Relaxed structures: F-43m AlAs(110) on Pmc21 ScAlN2(110) [wurtzite (10-10)]

3 cells of AlAs(110) on 2 of ScAlN2(110), with [1-1-2] along [1-10]; the film is strained by +0.5% and −2.2% in the plane and +0.8% along its normal. The learned potential PET-MAD placed the film on the substrate, for up to three pairs of terminations. DFT then relaxed up to 6 Å on each side of the interface, with the rest of the substrate held and the rest of the film rigid, and the same atoms of each slab alone.

The strained slab of F-43m AlAs(110) alone (27 Al and 27 As atoms), relaxed in r2SCAN+rVV10:
54
Lattice="0 6.7844 0 -9.8678 0 0 0 0 30.24" pbc="T T F"
As -9.39 1.363 6.822
As -6.1 3.624 6.822
As -2.811 5.886 6.822
Al -1.831 1.186 7.504
Al -8.409 3.448 7.504
Al -5.12 5.709 7.504
Al -8.668 0.414 8.973
Al -5.379 2.675 8.974
Al -2.089 4.937 8.973
As -6.208 0.386 9.086
As -2.919 2.648 9.086
As -9.497 4.91 9.086
As -9.473 1.492 11.058
Al -2.066 1.523 11.104
Al -8.645 3.785 11.104
As -6.184 3.754 11.058
Al -5.356 6.046 11.104
As -2.894 6.015 11.058
Al -8.656 0.403 13.098
As -6.201 0.381 13.098
As -2.912 2.643 13.098
Al -5.367 2.664 13.098
As -9.491 4.904 13.098
Al -2.077 4.926 13.098
As -9.491 1.512 15.116
Al -2.077 1.534 15.117
Al -8.656 3.795 15.117
As -6.201 3.773 15.116
As -2.912 6.035 15.116
Al -5.367 6.056 15.117
Al -8.656 0.403 17.136
As -6.201 0.381 17.135
As -2.912 2.643 17.135
Al -5.367 2.664 17.136
As -9.491 4.904 17.135
Al -2.077 4.926 17.136
Al -2.066 1.52 19.129
Al -8.644 3.781 19.129
Al -5.355 6.043 19.129
As -9.473 1.49 19.172
As -6.183 3.751 19.172
As -2.894 6.013 19.172
As -6.208 0.382 21.141
As -2.919 2.643 21.141
As -9.498 4.904 21.141
Al -8.67 0.409 21.264
Al -5.381 2.67 21.264
Al -2.092 4.931 21.264
Al -1.824 1.177 22.721
Al -8.402 3.438 22.721
Al -5.113 5.7 22.721
As -9.389 1.36 23.408
As -6.099 3.621 23.408
As -2.81 5.883 23.408
